Relaxed point defects in Ta2N (P4/nmm)

Each is one defect in a periodic cell, named by the atoms that it adds and removes. Nearby atoms may have rearranged, and its site needn't be the most stable one. Unless it was free, the lattice is the bulk crystal's, which may come from another functional.

One N vacancy (N19Ta40), relaxed in r2SCAN:
59
Lattice="-9.4064 -3.1355 0 -3.1355 9.4064 0 6.271 -3.1355 -8.0049" pbc="T T T"
N -3.919 -0.784 -7.061
N -0.787 -0.788 -7.062
N 2.356 -0.787 -7.062
Ta 0.784 0.784 -7.073
N -0.788 2.355 -7.062
N 2.355 2.356 -7.062
N -0.784 5.487 -7.061
N -3.916 -3.929 -7.044
N -0.794 -3.923 -7.044
N -3.923 2.361 -7.044
N 2.361 5.491 -7.044
Ta -2.359 -2.356 -6.714
Ta 0.785 -2.382 -6.725
Ta 3.923 -2.359 -6.714
Ta -5.48 0.788 -6.714
Ta -2.382 0.783 -6.725
Ta 3.95 0.785 -6.725
Ta -5.487 3.919 -6.716
Ta -2.356 3.926 -6.714
Ta 0.783 3.95 -6.725
Ta -0.754 -0.756 -4.874
Ta 2.323 -0.754 -4.874
Ta -0.756 2.322 -4.874
Ta 2.322 2.323 -4.874
Ta -3.912 -3.937 -4.801
Ta -3.919 -0.784 -4.82
Ta -7.037 2.359 -4.801
Ta -3.927 2.369 -4.801
Ta -3.937 5.479 -4.801
Ta -0.784 5.487 -4.82
Ta -5.496 -2.357 -3.186
Ta -2.348 -2.344 -3.175
Ta -8.617 0.775 -3.186
Ta -5.491 0.776 -3.175
Ta -2.343 0.789 -3.186
Ta -8.63 3.923 -3.175
Ta -2.344 3.916 -3.175
Ta -2.357 7.063 -3.186
Ta 0.784 0.784 -3.141
Ta -5.487 3.919 -3.026
Ta -7.05 -0.781 -1.286
Ta -3.919 -0.784 -1.292
Ta -0.789 -0.787 -1.286
Ta -10.19 2.352 -1.292
Ta -0.787 2.356 -1.286
Ta -10.187 5.482 -1.286
Ta -7.092 2.321 -1.244
Ta -3.889 2.314 -1.244
Ta -7.085 5.524 -1.244
Ta -3.882 5.517 -1.244
N -8.623 -2.352 -0.931
N -5.506 -2.335 -0.936
N -8.64 0.765 -0.936
N -5.489 0.751 -0.945
N -2.332 0.767 -0.936
N -8.655 3.921 -0.945
N -2.319 3.917 -0.945
N -5.485 7.087 -0.945
N -2.335 7.074 -0.936
